Relaxed structures: Fm-3m LaTe(100) on Im-3m Nb(100)

1 cell of LaTe(100) on 2 of Nb(100), with [01-1] along [01-1]; the film is strained by +1.9% and +1.9% in the plane and −0.3% along its normal. The learned potential PET-MAD placed the film on the substrate, for up to three pairs of terminations. DFT then relaxed up to 6 Å on each side of the interface, with the rest of the substrate held and the rest of the film rigid, and the same atoms of each slab alone.

The interface (4 La, 14 Nb and 4 Te atoms), relaxed in r2SCAN+rVV10:
22
Lattice="3.2942 3.2942 0 -3.2942 3.2942 0 0 0 35.84" pbc="T T F"
Nb -0.003 3.288 7.083
Nb -0.003 6.582 7.083
Nb -1.649 4.939 8.548
Nb 1.646 4.939 8.548
Nb 0.001 0.001 10.209
Nb 0 3.295 10.209
Nb -1.647 1.647 11.872
Nb 1.647 1.647 11.872
Nb -3.293 3.294 13.514
Nb 0.001 3.292 13.514
Nb -1.642 1.645 15.089
Nb -1.641 4.939 15.203
Nb -3.28 3.296 16.711
Nb 0.014 3.288 16.711
Te -1.637 1.645 18.626
La -1.635 4.939 19.112
La -1.642 1.649 22.191
Te -1.643 4.943 22.314
Te -1.644 1.65 25.375
La 1.649 1.65 25.513
La 1.646 4.942 28.437
Te -1.645 4.942 28.824

The strained slab of Fm-3m LaTe(100) alone (4 La and 4 Te atoms), relaxed in r2SCAN+rVV10:
8
Lattice="3.2942 3.2942 0 -3.2942 3.2942 0 0 0 23.04" pbc="T T F"
Te 1.652 4.931 6.518
La -1.642 4.932 6.934
La -1.64 1.641 9.844
Te -1.641 4.935 10.004
Te -1.639 1.647 13.061
La -1.639 4.941 13.198
La -1.643 1.645 16.123
Te -1.64 4.939 16.509
